Relaxed surfaces of ZnTeO4 (P21/c)

Miller indices refer to the conventional cell with roughly a = 5.6 Å, b = 4.7 Å, c = 5.6 Å, beta = 112.2°. A slab's termination, or an adsorbate's site, needn't be the most stable one. Unless it was free, the lattice is the bulk crystal's, which may come from another functional.

A (11-1) slab (32 O, 8 Te and 8 Zn atoms), relaxed in r2SCAN:
48
Lattice="6.1595 0 0 -3.0123 6.6337 0 0 0 26.9044" pbc="T T F"
O 1.753 3.136 7.039
O 4.518 3.438 7.231
Zn 0.094 3.362 8.049
O -0.153 1.217 8.244
O 0.188 5.544 8.151
Te 3.046 3.347 8.336
O 3.041 5.383 8.307
Te 4.625 0.025 8.606
Zn 1.525 0.057 8.649
O 3.188 1.338 8.609
O 1.643 3.401 9.614
O 4.505 3.507 9.78
O 1.634 6.519 10.491
O 1.361 0.086 10.642
O -0.148 2.006 11.631
Zn 1.5 3.377 11.626
Te 4.579 3.378 11.688
O 3.148 2.177 11.802
O -0.148 4.579 11.76
Zn 3.006 0.076 11.932
Te 6.112 0.056 11.886
O 3.151 4.733 11.946
O 4.667 0.051 13.047
O 1.37 0.216 13.195
O 4.655 3.236 13.709
O 1.357 3.401 13.857
Te -0.087 3.396 15.019
Zn 3.019 3.377 14.972
O -0.138 5.353 14.959
O 2.876 1.276 15.102
O 3.16 5.507 15.144
Te 1.445 0.074 15.216
Zn 4.525 0.076 15.278
O 0.013 1.446 15.273
O -1.496 3.367 16.262
O 1.378 3.567 16.413
O -1.492 6.579 17.125
O 4.381 0.052 17.29
O 2.836 2.114 18.295
Te 1.4 3.427 18.298
Zn 4.5 3.396 18.256
Te 2.978 0.106 18.569
O -0.029 4.703 18.597
O 0.019 2.235 18.66
O 2.824 4.542 18.754
Zn 5.931 0.091 18.855
O 1.507 0.014 19.674
O 4.272 0.316 19.865

A (10-1) slab (24 O, 6 Te and 6 Zn atoms), relaxed in r2SCAN:
36
Lattice="4.7098 0 0 0 6.1595 0 0 0 27.6648" pbc="T T F"
O 4.167 1.707 6.974
O 3.776 4.459 7.076
Zn 4.418 6.139 7.885
Te 4.647 3.141 8.041
O 1.036 4.513 8.704
O 1.107 1.676 8.828
O 3.195 0.168 9.48
O 3.452 3.008 9.543
Te 2.309 1.582 10.336
Zn 2.317 4.665 10.318
O 1.267 0.14 11.172
O 1.495 3.023 11.2
O 3.609 1.499 11.828
O 3.847 4.8 11.796
Te 4.673 0.068 12.664
Zn 4.675 3.148 12.665
O 0.803 1.495 13.521
O 1.022 4.797 13.514
O 3.158 3.294 14.144
O 3.376 6.151 14.151
Zn 2.32 1.64 15
Te 2.318 4.72 15
O 1.254 3.29 15.836
O 1.492 6.148 15.869
O 3.849 1.766 16.465
O 3.621 4.648 16.492
Zn 4.672 0.123 17.346
Te 4.664 3.207 17.329
O 1.097 1.78 18.122
O 0.84 4.62 18.185
O 3.462 3.112 18.837
O 3.391 0.276 18.96
Te 2.292 1.648 19.624
Zn 2.063 4.809 19.78
O 1.421 0.329 20.589
O 1.812 3.081 20.69

A (010) slab (24 O, 6 Te and 6 Zn atoms), relaxed in r2SCAN:
36
Lattice="5.5585 0 0 -2.2205 5.1767 0 0 0 28.1378" pbc="T T F"
O 0.205 1.782 7.129
O 1.93 4.036 7.168
Zn 5.37 0.104 8.139
Te 1.535 2.534 8.166
O 1.805 0.836 8.911
O 3.22 3.286 9.136
O 0.432 3.327 9.529
O 4.464 0.906 9.773
Te 4.404 2.626 10.516
Zn 2.776 0.027 10.565
O -1.092 4.3 11.337
O 2.903 1.89 11.555
O 0.122 1.905 11.866
O 1.689 4.299 12.076
Zn 5.54 0.038 12.879
Te 1.637 2.623 12.892
O 1.61 0.945 13.704
O 3.162 3.356 13.913
O 0.382 3.356 14.225
O 4.389 0.945 14.433
Te 4.417 2.623 15.246
Zn 2.76 0.038 15.259
O -1.09 4.299 16.061
O 2.901 1.905 16.271
O 0.124 1.89 16.583
O 1.687 4.3 16.8
Zn -0.003 0.027 17.573
Te 1.624 2.626 17.621
O 1.685 0.906 18.365
O 3.211 3.327 18.608
O 0.441 3.286 19.002
O 4.585 0.836 19.227
Zn 2.591 0.104 19.998
Te 4.315 2.534 19.972
O 2.984 1.782 21.009
O -0.849 4.036 20.97

A (001) slab (24 O, 6 Te and 6 Zn atoms), relaxed in r2SCAN:
36
Lattice="4.7098 0 0 0 5.6328 0 0 0 28.8062" pbc="T T F"
O 1.845 0.792 7.037
O 0.909 3.955 7.139
Zn 1.099 2.267 7.964
Te 2.177 4.948 8.074
O 3.006 3.372 8.648
O 3.633 0.44 8.871
O 1.274 4.952 9.781
O 0.806 1.967 9.872
Te 4.593 0.482 10.542
Zn 2.358 3.321 10.63
O 3.814 4.583 11.287
O 3.311 1.659 11.442
O 0.927 0.413 12.246
O 1.45 3.098 12.433
Te 2.248 1.564 13.129
Zn 4.638 4.401 13.13
O 3.077 0.042 13.817
O 3.582 2.739 13.997
O 1.227 1.488 14.809
O 0.722 4.186 14.989
Te 4.603 2.664 15.677
Zn 2.284 5.46 15.676
O 3.805 1.13 16.373
O 3.282 3.815 16.56
O 0.956 2.569 17.365
O 1.459 5.277 17.519
Zn 0.003 0.907 18.176
Te 2.238 3.745 18.264
O 3.161 2.261 18.934
O 3.629 4.909 19.025
O 1.278 3.788 19.935
O 0.651 0.856 20.158
Te 4.532 4.913 20.732
Zn 3.454 1.96 20.842
O 3.264 0.272 21.668
O 4.2 3.435 21.77

A (21-1) slab (80 O, 20 Te and 20 Zn atoms), relaxed in r2SCAN with the first 46 atoms held:
120
Lattice="7.7539 0 0 0.9359 14.5411 0 0 0 26.3139" pbc="T T F"
Te 0.18 0.665 11.177
Te 0.414 4.3 11.177
Te 0.648 7.936 11.177
Te 0.882 11.571 11.177
O 7.434 2.522 11.619
O 7.902 9.792 11.619
O 2.192 3.724 11.809
O 2.66 10.995 11.809
O 3.906 6.551 11.938
O 4.374 13.822 11.938
O 6.294 0.27 11.972
O 6.762 7.541 11.972
Zn 5.488 2.099 12.379
Zn 5.722 5.734 12.379
Zn 5.956 9.369 12.379
Zn 6.19 13.004 12.379
O 4.681 3.927 12.786
O 7.537 4.917 12.82
O 5.149 11.197 12.786
O 8.005 12.187 12.82
O 1.029 0.473 12.949
O 1.497 7.744 12.949
O 3.542 1.676 13.139
O 4.01 8.946 13.139
Te 3.041 3.532 13.581
Te 3.275 7.167 13.581
Te 3.509 10.803 13.581
Te 3.743 14.438 13.581
O 2.541 5.388 14.023
O 3.009 12.659 14.023
O 5.053 6.591 14.213
O 5.521 13.862 14.213
O 6.299 2.147 14.342
O 6.767 9.418 14.342
O 1.401 3.137 14.376
O 1.869 10.408 14.376
Zn 0.361 1.33 14.783
Zn 0.595 4.965 14.783
Zn 0.829 8.601 14.783
Zn 1.063 12.236 14.783
O 2.177 0.513 15.224
O 7.542 6.794 15.19
O 2.644 7.784 15.224
O 8.01 14.064 15.19
O 3.89 3.34 15.353
O 4.358 10.61 15.353
O 5.887 1.005 7.064
O 6.355 8.276 7.064
Zn 7.873 7.26 7.433
Zn 8.341 14.531 7.433
O 1.864 6.635 7.503
O 2.332 13.906 7.503
O 6.938 5.532 7.765
O 7.406 12.803 7.765
O 3.478 1.92 8.227
O 3.946 9.191 8.227
O 5.961 3.283 8.287
O 6.429 10.553 8.287
Zn 1.74 5.105 8.493
Zn 2.208 12.376 8.493
Zn 2.519 0.304 8.679
Te 5.27 1.535 8.736
Zn 2.987 7.575 8.679
Te 5.738 8.806 8.736
Te 5.519 5.057 8.819
Te 5.987 12.327 8.819
O 3.707 4.639 9.033
O 4.175 11.909 9.033
O 4.926 6.91 9.078
O 5.394 14.18 9.078
O 7.04 0.865 9.401
O 7.508 8.136 9.401
O 1.051 3.688 9.503
O 1.519 10.959 9.503
Zn 2.955 2.833 10.081
Zn 3.423 10.103 10.081
O 1.786 1.114 10.343
O 2.254 8.384 10.343
O 4.763 2.128 10.464
O 6.319 4.86 10.543
O 5.231 9.398 10.464
O 6.786 12.13 10.543
O 1.056 6.057 10.614
O 1.524 13.327 10.614
O 6.408 4.559 15.568
O 6.876 11.829 15.568
Te 5.625 2.788 15.979
Te 5.916 6.417 16.023
Te 6.093 10.058 15.979
Te 6.384 13.687 16.023
O 4.913 0.988 16.436
O 5.381 8.259 16.436
O 1.563 4.915 16.545
O 2.031 12.185 16.545
O 7.431 2.171 16.651
O 7.899 9.442 16.651
O 4.311 6.036 16.908
O 4.779 13.307 16.908
Zn 2.924 0.573 17.075
Zn 3.392 7.843 17.075
Zn 3.403 4.251 17.61
Zn 3.871 11.522 17.61
O 5.093 3.31 17.658
O 5.561 10.581 17.658
O 1.059 0.196 17.819
O 6.862 6.265 17.799
O 1.527 7.467 17.819
O 7.33 13.535 17.799
O 2.323 2.361 17.925
O 2.791 9.632 17.925
Te 0.894 5.627 18.087
Te 1.362 12.898 18.087
Te 0.523 2.13 18.391
Te 0.991 9.401 18.391
O 7.807 3.98 18.726
O 8.275 11.25 18.726
O 2.41 5.272 19.07
O 2.878 12.543 19.07
O 7.486 1.491 19.843
O 7.954 8.761 19.843

A (12-2) slab (48 O, 12 Te and 12 Zn atoms), relaxed in r2SCAN with the first 28 atoms held:
72
Lattice="7.2856 0 0 0.8526 10.3785 0 0 0 25.014" pbc="T T F"
O 4.893 4.03 10.535
Zn 3.897 10.128 10.715
Zn 7.54 10.128 10.715
O 2.049 5.848 10.894
O 5.767 9.182 11.063
O 3.857 1.544 11.531
O 0.802 8.223 11.499
Te 2.624 7.471 11.611
Te 6.267 7.471 11.611
O 0.538 3.02 11.69
O 4.446 6.719 11.723
O 6.766 5.76 12.159
O 3.198 9.094 12.327
Zn 1.351 4.814 12.507
Zn 4.993 4.814 12.507
O 6.788 0.534 12.687
O 3.221 3.868 12.855
O 5.541 2.909 13.291
O 2.163 6.608 13.324
Te 3.72 2.157 13.403
Te 7.363 2.157 13.403
O 1.9 1.405 13.515
O 6.13 8.085 13.483
O 4.219 0.446 13.951
O 0.652 3.78 14.12
Zn 3.299 9.878 14.299
Zn 6.942 9.878 14.299
O 5.094 5.598 14.479
O 2.66 8.975 6.997
O 6.391 6.07 7.17
O 5.041 8.328 7.845
O 0.703 1.845 7.914
Zn 0.983 0.026 7.962
O 4.681 3.146 8.073
Te 3.273 7.62 8.069
Te 6.835 7.562 8.118
O 3.717 5.834 8.248
O 1.424 6.852 8.171
O 7.458 9.263 8.461
Zn 5.639 4.734 8.613
O 3.708 0.746 9.146
Zn 1.996 5.014 9.094
O 7.475 4.159 9.202
Te 0.618 2.385 9.702
Te 4.297 2.412 9.735
O 2.424 3.153 9.749
O 6.368 6.789 9.761
O 3.095 8.31 9.833
O 6.131 1.629 10.008
O 1.134 0.554 10.185
O 1.547 8.999 14.698
O 3.89 8.013 15.054
O 6.906 1.308 15.159
O 3.634 2.863 15.238
O 7.556 6.46 15.24
Te 5.7 7.178 15.267
Te 2.091 7.255 15.304
O 2.529 5.486 15.817
Zn 0.734 4.595 15.931
O 6.334 8.875 15.929
O 2.556 0.371 16.437
Zn 4.368 4.853 16.419
O 6.293 3.757 16.736
Te 3.187 2.011 16.858
Te 6.769 1.971 16.939
O 1.289 2.755 16.903
O 5.336 6.474 16.941
O 4.992 1.273 17.142
O 1.864 7.788 17.078
Zn 7.921 9.187 17.059
O 3.618 3.508 17.817
O 0.054 0.516 17.909

A (210) slab (40 O, 10 Te and 10 Zn atoms), relaxed in r2SCAN with the first 16 atoms held:
60
Lattice="5.5585 0 0 -2.2205 10.7484 0 0 0 25.6018" pbc="T T F"
O 2.179 5.728 10.938
Zn 3.338 2.493 11.667
Te -0.552 7.867 11.667
O 2.277 10.007 12.395
O 0.733 4.525 12.657
O -0.502 9.399 12.729
Zn 0.559 0.429 12.801
O 3.512 4.304 12.778
Te 2.228 5.804 12.801
O 0.944 7.303 12.824
O 4.958 2.208 12.873
O 3.723 7.083 12.945
O 2.179 1.6 13.207
Te -0.552 3.74 13.935
Zn 1.117 9.114 13.935
O 2.277 5.879 14.663
O 3.291 4.488 7.675
O -0.242 7.648 7.711
O 2.904 7.343 7.806
Zn -1.254 6.088 7.996
O 3.143 1.899 8.1
O 0.263 2.002 8.052
Zn -1.588 8.934 8.191
O -0.486 10.483 8.279
O 0.125 4.742 8.411
Te 4.442 3.255 8.478
Zn 1.331 7.832 8.642
O 2.276 9.805 8.672
Te 1.676 1.285 9.27
O 1.784 2.838 10.313
O 4.536 3.354 10.308
O 0.863 8.61 10.432
O 3.114 0.669 10.542
Zn 0.599 4.652 10.487
O 3.657 8.615 10.461
Te 2.236 10.003 10.547
O 0.33 0.607 10.596
O -0.543 6.384 10.568
O 0.723 0.391 14.967
O -0.517 5.286 15.004
Zn 3.892 7.084 15.035
O 3.48 0.137 15.073
Te 2.213 1.656 15.087
O 0.923 3.189 15.103
O 3.717 2.97 15.186
O 2.786 8.859 15.153
O 0.102 8.038 15.507
Zn 1.125 5.025 16.053
Te 2.761 10.357 16.29
O 2.26 1.82 16.92
O 3.914 7.032 17.09
O 5.029 1.12 17.311
Zn 3.963 2.704 17.272
Te -0.05 8.38 17.326
O 1.49 9.489 17.517
O -1.312 9.754 17.47
O 1.991 5.104 17.685
O 4.644 4.327 17.948
Te 3.538 5.732 18.466
O 0.281 7.427 18.815

A (201) slab (48 O, 12 Te and 12 Zn atoms), relaxed in r2SCAN with the first 27 atoms held:
72
Lattice="4.7098 0 0 0 14.3069 0 0 0 26.1001" pbc="T T F"
Zn 0 6.421 10.925
Te 2.355 13.574 10.925
O 1.052 12.108 11.152
O 1.524 5.007 11.363
O 3.879 10.425 11.493
O 3.407 3.324 11.704
Te 0 1.858 11.931
Zn 2.355 9.012 11.931
O 1.303 0.392 12.158
O 0.831 7.598 12.369
O 3.186 13.016 12.499
O 3.658 5.915 12.709
Te 2.355 4.449 12.936
Zn 0 11.603 12.936
O 1.052 2.983 13.164
O 1.524 10.189 13.374
O 3.879 1.3 13.504
O 3.407 8.506 13.715
Te 0 7.04 13.942
Zn 2.355 14.194 13.942
O 1.303 5.574 14.169
O 0.831 12.78 14.38
O 3.186 3.891 14.51
O 3.658 11.097 14.72
Zn 0 2.478 14.948
Te 2.355 9.631 14.948
O 1.052 8.165 15.175
O 3.14 0.655 6.894
O 3.623 13.746 7.237
O 1.464 8.818 7.381
O 3.806 1.647 7.516
O 3.392 7.172 7.684
Te 0.111 5.643 7.982
O 1.438 4.273 8.083
Zn 2.29 12.581 8.092
O 0.788 11.529 8.317
O 3.55 9.93 8.711
Te 2.415 8.328 8.859
Zn 0.166 1.087 9.015
O 1.059 6.809 9.205
O 1.575 14.132 9.293
O 3.909 5.04 9.513
O 3.445 12.473 9.726
Zn 2.203 4.039 9.821
Te 0.015 10.873 9.88
O 1.282 9.447 10.156
O 0.86 2.401 10.334
O 3.193 7.801 10.489
O 3.658 0.745 10.667
O 1.538 1.064 15.367
O 3.834 6.448 15.487
O 3.521 13.772 15.791
Zn 2.347 5.096 16.016
Te 0.023 12.193 15.964
O 1.324 10.732 16.214
O 0.764 3.785 16.349
O 3.28 9.095 16.473
O 3.577 2.093 16.766
Te 2.373 0.582 16.973
Zn 4.408 7.509 17.032
O 1.219 13.23 17.163
O 1.463 6.846 17.575
O 3.921 11.733 17.579
O 3.158 4.654 17.748
Te 4.526 3.425 17.91
Zn 2.679 10.339 17.904
O 1.093 1.405 18.109
O 3.092 0.013 18.638
Zn 0.167 14.035 18.566
O 3.824 7.574 18.9
O 1.655 9.352 19.1
Te 1.997 7.506 19.25

A (210) slab (80 O, 20 Te and 20 Zn atoms), relaxed in r2SCAN:
120
Lattice="11.117 0 0 3.338 10.7484 0 0 0 25.6018" pbc="T T F"
Te 13.189 8.907 7.29
O 9.368 7.055 7.526
O 10.969 10.385 7.492
O 3.372 7.592 7.553
O 6.679 7.684 8.05
O 5.345 10.066 7.982
O 2.451 2.037 8.116
O 10.893 2.126 8.105
O 5.335 2.176 8.086
O 8.025 2.205 8.112
Zn 7.858 6.236 8.137
O 3.895 4.296 8.204
Zn 10.79 6.047 8.194
O 11.842 7.962 8.166
O 9.451 4.465 8.305
Zn 9.852 8.719 8.322
Zn 3.021 5.953 8.376
Te 1.078 0.787 8.549
Te 6.668 0.871 8.48
O 8.648 10.267 8.542
O 6.59 4.984 8.629
O 12.314 5.006 8.639
O 13.851 10.242 8.555
Te 3.883 2.811 9.267
Te 9.424 2.883 9.292
Zn 5.568 8.482 9.324
O 6.678 0.802 10.326
O 8.069 6.234 10.333
O 1.004 0.717 10.377
O 3.798 1.326 10.408
O 9.37 1.382 10.412
O 2.594 6.197 10.381
O 10.878 6.29 10.382
O 9.429 8.499 10.438
O 2.417 3.429 10.535
O 7.985 3.489 10.544
Te 6.634 4.914 10.504
Te 12.25 4.884 10.54
O 5.327 6.386 10.476
O 3.953 8.52 10.546
Zn 8.309 10.318 10.532
O 5.191 3.587 10.579
O 10.802 3.567 10.588
Zn 13.821 10.324 10.654
O 6.667 9.212 10.93
O 12.258 9.231 10.98
Te 9.442 7.004 11.538
Te 3.901 6.998 11.645
Zn 7.818 1.699 11.724
Zn 2.266 1.672 11.776
O 6.574 4.836 12.378
O 12.152 4.841 12.405
O 9.364 5.458 12.61
O 3.828 5.438 12.684
O 7.934 7.571 12.733
O 8.165 10.355 12.664
Zn 5 3.698 12.801
Zn 10.558 3.698 12.801
O 2.403 7.55 12.759
O 10.71 7.775 12.824
Te 6.669 9.072 12.801
Te 12.227 9.072 12.801
O 13.744 10.369 12.777
O 10.934 10.595 12.842
O 6.171 1.959 12.918
O 5.173 7.789 12.938
O 5.403 10.574 12.869
O 0.636 1.938 12.992
O 3.425 2.561 13.224
O 8.965 2.556 13.197
Zn 7.734 5.725 13.825
Zn 2.182 5.697 13.878
Te 6.099 0.399 13.957
Te 0.558 0.393 14.064
O 12.197 8.914 14.622
O 6.671 8.933 14.671
Zn 10.633 7.821 14.948
O 4.809 3.81 15.023
O 10.315 3.83 15.014
O 4.672 1.011 15.126
Te 3.366 2.482 15.098
Te 8.866 2.512 15.061
O 2.015 3.907 15.058
O 7.583 3.968 15.067
Zn 5.029 7.827 15.069
O 9.385 9.625 15.056
O 10.239 1.106 15.22
O 7.406 1.2 15.221
O 11.747 6.014 15.189
O 6.201 6.07 15.194
O 8.995 6.68 15.225
O 3.909 9.646 15.164
O 1.931 1.163 15.269
O 3.321 6.595 15.276
Te 11.692 4.514 16.309
Te 6.116 4.586 16.335
Zn 7.769 9.662 16.277
O 3.409 2.412 16.973
O 8.803 2.39 16.962
O 10.603 7.903 17.047
Te 3.331 6.526 17.121
Te 8.921 6.61 17.053
O 4.69 7.878 17.06
Zn 6.979 1.443 17.226
O 11.665 2.931 17.297
Zn 3.485 9.426 17.279
Zn 10.326 1.349 17.408
O 6.105 3.1 17.398
O 12.613 10.182 17.436
Zn 2.141 1.161 17.465
O 1.975 5.191 17.489
O 4.665 5.22 17.516
O 10.224 5.27 17.497
O 7.549 5.36 17.486
O 7.992 8.079 17.62
O 6.659 10.461 17.552
O 9.966 10.553 18.049
O 0.632 0.341 18.076
O 13.486 7.76 18.109
Te 11.266 9.238 18.312

A (210) slab (80 O, 20 Te and 20 Zn atoms), relaxed in r2SCAN:
120
Lattice="11.117 0 0 3.338 10.7484 0 0 0 25.6018" pbc="T T F"
Te 13.201 8.912 7.295
O 9.367 7.069 7.533
O 10.974 10.387 7.496
O 3.379 7.593 7.559
O 6.6 7.685 8.032
O 5.34 10.081 7.968
O 2.45 2.05 8.12
O 10.891 2.125 8.103
O 5.327 2.168 8.083
O 8.023 2.201 8.116
Zn 7.829 6.28 8.131
O 3.898 4.301 8.208
Zn 10.761 6.02 8.194
O 11.857 7.967 8.175
O 9.456 4.444 8.299
Zn 9.9 8.716 8.34
Zn 3.015 5.954 8.374
Te 1.079 0.797 8.547
Te 6.667 0.872 8.481
O 8.661 10.252 8.546
O 6.601 4.973 8.63
O 12.31 5.011 8.64
O 13.853 10.243 8.563
Te 3.883 2.816 9.269
Te 9.425 2.881 9.296
Zn 5.554 8.51 9.336
O 6.676 0.803 10.328
O 8.067 6.241 10.333
O 1.007 0.717 10.376
O 3.797 1.325 10.405
O 9.37 1.379 10.415
O 2.591 6.2 10.383
O 10.873 6.289 10.382
O 9.434 8.504 10.445
O 2.418 3.433 10.538
O 7.989 3.489 10.548
Te 6.636 4.914 10.498
Te 12.249 4.886 10.54
O 5.324 6.385 10.476
Zn 8.314 10.32 10.537
O 5.192 3.583 10.58
O 10.804 3.564 10.592
O 3.948 8.526 10.554
Zn 13.822 10.329 10.657
O 6.669 9.214 10.928
O 12.259 9.233 10.979
Te 9.44 7.003 11.538
Te 3.9 6.995 11.644
Zn 7.818 1.702 11.725
Zn 2.269 1.674 11.777
O 6.575 4.836 12.373
O 12.15 4.844 12.405
O 9.362 5.459 12.612
O 3.829 5.438 12.686
O 7.934 7.574 12.735
O 8.163 10.356 12.663
Zn 5 3.698 12.801
Zn 10.558 3.698 12.801
O 2.405 7.551 12.761
O 10.713 7.773 12.824
Te 6.669 9.072 12.801
Te 12.227 9.072 12.801
O 13.742 10.372 12.777
O 10.933 10.594 12.841
O 6.171 1.958 12.916
O 5.174 7.789 12.939
O 5.403 10.571 12.867
O 0.638 1.937 12.99
O 3.425 2.56 13.229
O 8.966 2.552 13.197
Zn 7.731 5.722 13.825
Zn 2.182 5.695 13.877
Te 6.1 0.401 13.958
Te 0.559 0.394 14.064
O 12.196 8.912 14.623
O 6.668 8.931 14.674
Zn 10.633 7.816 14.945
O 4.807 3.813 15.021
O 10.312 3.832 15.01
O 9.39 9.619 15.048
O 4.675 1.011 15.126
Te 3.363 2.483 15.104
Te 8.868 2.511 15.061
O 2.01 3.907 15.054
O 7.581 3.964 15.063
Zn 5.024 7.825 15.065
O 10.244 1.107 15.22
O 7.409 1.197 15.219
O 11.747 6.018 15.186
O 6.203 6.071 15.197
O 8.993 6.679 15.226
O 3.904 9.641 15.157
O 1.932 1.155 15.269
O 3.323 6.594 15.274
Te 11.692 4.516 16.306
Te 6.116 4.58 16.333
Zn 7.784 9.635 16.266
O 3.398 2.424 16.972
O 8.806 2.386 16.961
O 10.602 7.902 17.039
Te 3.333 6.524 17.121
Te 8.92 6.599 17.054
O 4.677 7.893 17.056
Zn 6.984 1.442 17.227
O 11.661 2.952 17.303
Zn 3.438 9.429 17.262
Zn 10.356 1.377 17.408
O 6.102 3.096 17.394
O 12.597 10.177 17.426
Zn 2.17 1.117 17.471
O 1.977 5.196 17.486
O 4.672 5.229 17.519
O 7.55 5.346 17.481
O 10.226 5.271 17.499
O 7.998 8.063 17.633
O 6.738 10.46 17.57
O 9.958 10.552 18.043
O 0.633 0.328 18.069
O 13.48 7.757 18.105
Te 11.254 9.233 18.306

A (221) slab (56 O, 14 Te and 14 Zn atoms), relaxed in r2SCAN with the first 32 atoms held:
84
Lattice="7.3424 0 0 0.3409 12.0688 0 0 0 24.8746" pbc="T T F"
O 4.226 5.655 10.699
O 3.002 10.582 10.747
O 7.677 12 10.846
Zn 1.3 3.847 10.953
Te 4.971 3.847 10.953
O 2.607 7.762 11.061
O 5.717 2.038 11.208
O 7.281 9.18 11.16
O 3.224 3.222 11.627
Zn 0.63 7.345 11.718
Te 4.301 7.345 11.718
O 5.379 11.468 11.809
O 2.545 0.583 12.228
O 1.321 5.509 12.276
O 5.996 6.927 12.375
Te 3.631 10.843 12.483
Zn 7.302 10.843 12.483
O 0.926 2.689 12.59
O 5.6 4.108 12.689
O 4.377 9.034 12.737
Te 2.62 2.272 13.247
Zn 6.291 2.272 13.247
O 1.883 10.218 13.156
O 3.698 6.395 13.339
O 6.983 0.436 13.806
O 1.204 7.579 13.758
O 4.315 1.855 13.905
Te 1.95 5.77 14.012
Zn 5.621 5.77 14.012
O 6.928 9.685 14.12
O 4.26 11.104 14.219
O 2.696 3.961 14.267
O 3.246 9.75 6.891
O 2.789 2.45 7.073
Te 1.575 10.445 7.121
O 0.229 3.972 7.406
Zn 4.399 8.226 7.42
O 6.199 8.655 7.634
Te 1.038 2.079 7.656
O 3.08 6.967 7.777
O 5.691 5.878 7.977
O 1.976 12.001 8.063
Zn 4.229 1.929 8.164
O 6.088 1.254 8.525
Zn 3.705 5.388 8.587
Te 7.296 5.346 8.665
O 1.139 9.455 8.729
O 5.925 10.719 9.148
O 4.372 3.654 9.186
Zn 2.244 7.853 9.205
O 1.699 5.082 9.349
Te 6.601 8.981 9.43
O 1.353 2.197 9.494
O 0.228 7.161 9.549
O 3.861 0.747 9.678
O 4.944 8.172 10.023
Te 5.632 0.34 10.141
Zn 1.914 0.289 10.198
O 6.741 4.444 10.27
O 0.153 5.197 14.698
O 1.999 1.321 14.811
Te 1.273 9.319 14.85
Zn 5.048 9.414 14.852
O 5.504 7.325 15.174
O 6.972 2.633 15.314
O 3.015 8.87 15.403
Zn 4.333 0.686 15.479
Te 0.265 0.655 15.553
O 2.574 5.87 15.787
O 1.392 10.964 15.837
O 5.186 4.48 16.031
Zn 3.078 3.834 16.325
Te 7.015 4.287 16.327
O 5.993 0.32 16.396
O 0.703 8.204 16.393
Zn 3.163 7.475 16.686
O 3.483 1.986 16.842
O 5.664 9.427 16.808
Te 6.144 7.65 16.879
O 1.213 3.892 17.212
O 1.202 1.245 17.301
O 2.533 1 17.449
O 7.067 6.012 17.351
O 4.618 7.102 17.838

A (011) slab (48 O, 12 Te and 12 Zn atoms), relaxed in r2SCAN:
72
Lattice="7.2856 0 0 -3.3883 10.744 0 0 0 24.6481" pbc="T T F"
O 0.562 2.046 7.203
O -0.711 7.388 7.211
O -1.4 9.817 7.601
O -0.079 4.506 7.715
Zn 0.605 6.173 7.659
Zn 0.838 0.403 7.953
O 2.4 3.857 8.534
O 3.73 1.485 8.639
O 2.173 6.778 8.598
O 0.909 9.194 8.623
Te 0.598 3.128 8.704
Te -0.919 8.451 8.707
O 4.774 4.929 8.902
O 3.235 10.273 8.896
Te 4.183 3.226 9.012
Te 2.64 8.547 9.035
O 4.456 7.846 9.172
O 6.045 2.562 9.321
O 1.09 1.592 9.803
O -0.459 7.031 9.91
O 0.586 4.288 10.436
O -1.162 9.671 10.38
Zn 3.003 0.834 10.461
Zn 5.036 6.3 10.514
Zn 6.607 1.08 10.649
Zn 1.383 6.199 10.581
O 3.746 2.852 10.855
O 2.237 8.175 10.857
O 4.91 0.099 11.134
O 3.232 5.524 11.181
O 5.537 4.738 11.869
O 3.822 10.169 11.951
O -0.47 2.343 12.222
O -2.19 7.727 12.225
Te 0.077 4.126 12.324
Te 3.72 4.126 12.324
Te -1.617 9.498 12.324
Te 2.026 9.498 12.324
O 2.344 0.526 12.423
O 0.624 5.91 12.426
O 0.23 8.828 12.697
O 1.903 3.514 12.779
O 4.208 2.729 13.467
O 2.53 8.154 13.514
O 5.203 0.078 13.791
O 3.694 5.401 13.794
Zn 0.833 7.173 13.999
Zn 2.404 1.953 14.134
Zn 6.057 2.054 14.067
O -0.431 3.965 14.212
Zn 4.437 7.418 14.187
O -2.072 9.325 14.268
O 0.613 1.222 14.738
O -0.936 6.661 14.846
O 1.395 5.691 15.327
O 2.984 0.406 15.476
Te 3.257 5.027 15.637
Te 1.412 10.45 15.613
O 2.666 3.324 15.746
O 0.817 8.724 15.752
Te -0.443 5.124 15.944
Te -2.315 10.546 15.941
O 5.267 1.474 16.05
O 3.71 6.768 16.009
O 3.143 9.803 16.026
O 5.04 4.395 16.114
Zn -0.684 7.849 16.695
O 0.234 3.746 16.933
Zn -0.451 2.08 16.989
O -1.834 9.179 17.047
O 0.866 0.865 17.437
O -0.407 6.206 17.446
